Relaxed structures: P63/mmc SrIn2P2(10-10) on R-3m Ca2PI(10-14)

1 cell of SrIn2P2(10-10) on 2 of Ca2PI(10-14), with [1-210] along [1-210]; the film is strained by +4.4% and −0.6% in the plane and −1.2% along its normal. The learned potential PET-MAD placed the film on the substrate, for up to three pairs of terminations. DFT then relaxed up to 6 Å on each side of the interface, with the rest of the substrate held and the rest of the film rigid, and the same atoms of each slab alone.

The interface (24 Ca, 12 I, 28 In, 40 P and 14 Sr atoms), relaxed in r2SCAN+rVV10:
118
Lattice="4.289 0 0 0 17.7756 0 0 0 56" pbc="T T F"
I 2.144 3.005 6.786
Ca 0 5.642 6.833
I 2.144 11.893 6.786
Ca 0 14.529 6.833
P 2.145 7.388 6.92
P 2.145 16.276 6.92
Ca 0 0.368 7.143
Ca 0 9.256 7.143
Ca 2.144 7.644 9.744
Ca 2.144 16.531 9.744
P 0 0.621 9.975
I 4.288 5.045 10.004
P 0 9.509 9.975
I 4.288 13.932 10.004
Ca 2.145 2.474 10.18
Ca 2.145 11.362 10.18
Ca 0 0.82 12.798
Ca 0 9.708 12.798
P 2.145 2.679 13.042
I 2.145 7.122 13.042
P 2.145 11.566 13.042
I 2.145 16.01 13.042
Ca 0 4.537 13.286
Ca 0 13.425 13.286
Ca 2.145 2.89 15.882
Ca 2.145 11.778 15.882
I 0 0.304 16.126
P 0 4.748 16.126
I 0 9.192 16.126
P 0 13.636 16.126
Ca 2.145 6.607 16.37
Ca 2.145 15.494 16.37
Ca 0.002 13.812 18.857
Ca 0.002 4.952 19.062
P 2.147 15.692 19.114
I 2.147 11.179 19.168
I 2.147 2.356 19.285
Ca 0.003 17.539 19.288
P 2.146 6.796 19.395
Ca 0.002 8.659 19.683
I 0.004 13.258 21.882
Ca 2.149 15.759 21.866
P 0.005 17.658 22.06
Ca 2.148 7.1 22.357
P 0.004 9.003 22.592
Ca 2.148 10.823 22.636
Ca 2.15 1.623 22.727
I 0.004 4.215 22.708
In 0.007 16.774 24.473
In 0.007 13.979 24.995
P 2.151 12.506 25.2
P 2.152 0.163 25.35
Sr 0.007 10.22 26.158
Sr 0.009 2.095 26.533
P 2.153 3.782 27.541
P 2.152 8.702 27.466
In 2.151 13.702 27.711
In 2.154 16.575 27.681
In 0.008 7.639 28.637
In 0.009 4.869 28.673
P 0.006 12.578 28.694
P 0.01 17.651 28.748
Sr 2.154 1.891 29.933
Sr 2.151 10.559 29.858
P 0.009 3.712 31.068
P 0.008 8.745 31.072
In 0 13.738 31.12
In 0.017 16.495 31.124
In 2.151 4.85 32.217
In 2.155 7.607 32.219
P 2.147 12.6 32.268
P 2.159 17.633 32.271
Sr 0.011 1.785 33.428
Sr 0.006 10.673 33.428
P 2.153 3.712 34.584
P 2.153 8.745 34.588
In 2.144 13.738 34.636
In 2.161 16.495 34.64
In 0.007 4.85 35.733
In 0.01 7.607 35.735
P 0.002 12.6 35.785
P 0.014 17.633 35.787
Sr 2.155 1.785 36.944
Sr 2.15 10.673 36.944
P 0.009 3.712 38.1
P 0.008 8.745 38.104
In 0 13.738 38.152
In 0.017 16.495 38.156
In 2.151 4.85 39.249
In 2.155 7.607 39.251
P 2.147 12.6 39.301
P 2.159 17.633 39.303
Sr 0.011 1.785 40.46
Sr 0.006 10.673 40.461
P 2.153 3.712 41.616
P 2.153 8.745 41.62
In 2.144 13.738 41.668
In 2.161 16.495 41.672
In 0.007 4.85 42.766
In 0.01 7.607 42.767
P 0.002 12.6 42.817
P 0.014 17.633 42.819
Sr 2.154 1.71 43.984
Sr 2.149 10.746 43.982
P 0.007 3.719 45.151
P 0.007 8.749 45.153
In 0.002 13.731 45.264
In 0.009 16.512 45.269
In 2.151 4.832 46.228
In 2.152 7.645 46.237
P 2.147 12.602 46.361
P 2.153 17.635 46.365
Sr 0.007 1.568 47.467
Sr 0.004 10.894 47.467
P 2.151 3.57 48.649
P 2.154 8.907 48.665
In 0.004 4.847 49.242
In 0.01 7.622 49.258

The strained slab of P63/mmc SrIn2P2(10-10) alone (28 In, 28 P and 14 Sr atoms), relaxed in r2SCAN+rVV10:
70
Lattice="4.289 0 0 0 17.7756 0 0 0 38.4" pbc="T T F"
In 0.012 13.72 7.004
In 0.017 16.465 7.003
P 2.162 0.009 7.447
P 2.157 12.399 7.447
Sr 0.016 2.012 8.672
Sr 0.014 10.395 8.672
P 2.16 3.699 9.776
P 2.159 8.708 9.777
In 2.158 13.677 9.891
In 2.163 16.508 9.891
In 0.016 4.805 10.892
In 0.014 7.601 10.892
P 0.013 12.568 10.969
P 0.018 17.614 10.972
Sr 2.162 1.848 12.161
Sr 2.158 10.557 12.162
P 0.016 3.686 13.323
P 0.016 8.719 13.326
In 0.007 13.711 13.375
In 0.024 16.468 13.379
In 2.159 4.823 14.472
In 2.162 7.58 14.473
P 2.154 12.573 14.523
P 2.166 17.606 14.526
Sr 0.019 1.758 15.683
Sr 0.013 10.646 15.683
P 2.16 3.686 16.839
P 2.16 8.719 16.843
In 2.152 13.711 16.891
In 2.169 16.468 16.895
In 0.014 4.823 17.988
In 0.018 7.58 17.99
P 0.009 12.573 18.04
P 0.022 17.606 18.042
Sr 2.163 1.758 19.199
Sr 2.158 10.646 19.2
P 0.016 3.686 20.355
P 0.016 8.719 20.359
In 0.007 13.711 20.407
In 0.024 16.468 20.411
In 2.159 4.823 21.504
In 2.162 7.58 21.506
P 2.154 12.573 21.556
P 2.166 17.606 21.558
Sr 0.019 1.758 22.715
Sr 0.013 10.646 22.716
P 2.16 3.686 23.871
P 2.16 8.719 23.875
In 2.152 13.711 23.923
In 2.169 16.468 23.927
In 0.014 4.823 25.021
In 0.018 7.58 25.022
P 0.009 12.573 25.072
P 0.022 17.606 25.074
Sr 2.161 1.683 26.239
Sr 2.156 10.719 26.237
P 0.015 3.692 27.406
P 0.015 8.722 27.408
In 0.009 13.704 27.519
In 0.017 16.485 27.524
In 2.158 4.805 28.483
In 2.16 7.618 28.492
P 2.154 12.576 28.616
P 2.16 17.608 28.62
Sr 0.015 1.541 29.722
Sr 0.011 10.867 29.722
P 2.158 3.543 30.904
P 2.161 8.88 30.92
In 0.011 4.82 31.497
In 0.018 7.595 31.513
